Relaxed surfaces of HfSb (P213)

Miller indices refer to the conventional cell with roughly a = 5.6 Å. A slab's termination, or an adsorbate's site, needn't be the most stable one. Unless it was free, the lattice is the bulk crystal's, which may come from another functional.

A (100) slab (12 Hf and 12 Sb atoms), relaxed in r2SCAN:
24
Lattice="5.6109 0 0 0 5.6109 0 0 0 30.2182" pbc="T T F"
Sb 1.612 3.706 7.243
Hf 0.901 0.837 7.741
Sb 3.741 0.807 8.417
Hf 4.714 3.584 8.757
Hf 2.015 4.755 10.261
Sb 0.892 1.928 10.429
Hf 3.636 1.954 11.45
Sb 4.748 4.718 11.426
Hf 0.848 0.786 13.117
Sb 1.971 3.671 13.185
Sb 3.734 0.882 14.219
Hf 4.848 3.61 14.31
Hf 2.043 4.806 15.908
Sb 0.929 1.923 15.999
Sb 4.777 4.746 17.034
Hf 3.653 2.019 17.101
Hf 0.831 0.852 18.768
Sb 1.942 3.698 18.792
Sb 3.697 0.878 19.79
Hf 4.82 3.661 19.957
Hf 1.909 4.832 21.461
Sb 0.936 1.998 21.801
Hf 3.706 1.969 22.477
Sb 4.417 4.711 22.976

A (110) slab (12 Hf and 12 Sb atoms), relaxed in r2SCAN:
24
Lattice="5.6109 0 0 0 7.9351 0 0 0 26.3978" pbc="T T F"
Sb 1.828 1.957 7.443
Sb 0.707 6.521 8.043
Hf 4.838 1.159 8.311
Hf 3.597 6.038 9.196
Hf 0.863 3.978 9.422
Sb 3.73 3.277 10.027
Hf 1.994 0.769 10.16
Sb 4.772 0.035 10.984
Sb 1.932 5.963 11.492
Sb 0.942 2.716 12.196
Hf 4.808 5.085 12.185
Hf 3.651 1.986 12.998
Hf 0.845 7.932 13.4
Hf 2.003 4.833 14.213
Sb 3.747 7.203 14.202
Sb 4.738 3.956 14.905
Sb 1.967 1.949 15.414
Hf 4.8 1.215 16.238
Sb 0.925 6.641 16.37
Hf 3.669 5.94 16.976
Hf 0.792 3.881 17.201
Hf 2.032 0.825 18.087
Sb 3.512 3.397 18.355
Sb 4.634 0.027 18.954

A (210) slab (20 Hf and 20 Sb atoms), relaxed in r2SCAN:
40
Lattice="5.6109 0 0 0 12.5464 0 0 0 25.8241" pbc="T T F"
Sb 0.688 10.001 7.293
Sb 2.074 0.74 7.628
Sb 3.5 6.339 7.637
Sb 4.925 2.916 7.8
Hf 2.146 3.746 7.839
Hf 0.629 7.227 7.983
Hf 3.524 9.162 8.195
Hf 4.932 12.429 8.329
Hf 1.951 11.455 9.94
Sb 0.859 5.098 10.033
Hf 0.892 2.083 10.187
Sb 1.883 8.392 10.389
Hf 3.651 4.115 10.523
Sb 4.723 10.457 10.483
Hf 4.718 7.364 10.736
Sb 3.726 1.182 10.77
Sb 0.912 0.055 12.502
Hf 2.011 6.448 12.583
Sb 1.941 3.37 12.821
Hf 0.81 9.671 12.76
Sb 4.746 5.412 13.003
Hf 3.615 11.658 13.064
Hf 4.816 2.334 13.242
Sb 3.718 8.727 13.322
Hf 1.913 1.418 15.088
Sb 0.92 7.6 15.054
Hf 0.846 4.668 15.301
Sb 1.917 10.872 15.341
Sb 4.688 0.391 15.435
Hf 3.698 6.699 15.637
Sb 3.664 3.685 15.791
Hf 4.756 9.874 15.884
Hf 2.126 8.9 17.495
Hf 0.719 12.167 17.629
Hf 3.434 1.555 17.841
Hf 4.952 5.036 17.985
Sb 2.12 5.866 18.024
Sb 0.695 2.443 18.187
Sb 4.88 8.042 18.196
Sb 3.494 11.328 18.531

A (201) slab (20 Hf and 20 Sb atoms), relaxed in r2SCAN:
40
Lattice="5.6109 0 0 0 12.5464 0 0 0 28.9495" pbc="T T F"
Sb 1.917 2.857 7.465
Hf 4.878 2.447 8.572
Hf 0.924 5.211 8.959
Sb 0.728 12.462 9.085
Sb 3.75 4.997 9.567
Sb 1.685 8.011 9.771
Hf 3.604 12.355 10.323
Hf 1.98 2.612 10.464
Hf 4.772 7.265 11.003
Hf 0.825 10.428 11.132
Sb 4.754 2.162 11.471
Sb 0.922 5.058 11.857
Sb 3.709 9.927 11.896
Sb 1.91 0.39 12.541
Hf 3.649 4.648 12.764
Hf 2.037 7.685 12.891
Hf 4.766 12.359 13.478
Hf 0.828 2.859 13.788
Sb 4.765 7.149 13.893
Sb 0.897 10.104 14.175
Sb 3.703 2.443 14.775
Sb 1.96 5.397 15.056
Hf 3.633 9.687 15.162
Hf 1.961 0.188 15.471
Hf 4.842 4.861 16.058
Hf 0.843 7.899 16.186
Sb 4.716 12.157 16.409
Sb 0.904 2.619 17.053
Sb 3.727 7.488 17.093
Sb 1.948 10.384 17.478
Hf 3.63 2.118 17.818
Hf 1.967 5.282 17.947
Hf 4.785 9.934 18.485
Hf 0.798 0.191 18.627
Sb 4.49 4.536 19.179
Sb 0.944 7.55 19.383
Sb 3.533 0.084 19.864
Hf 3.73 7.335 19.991
Hf 2.073 10.099 20.377
Sb 4.722 9.689 21.485
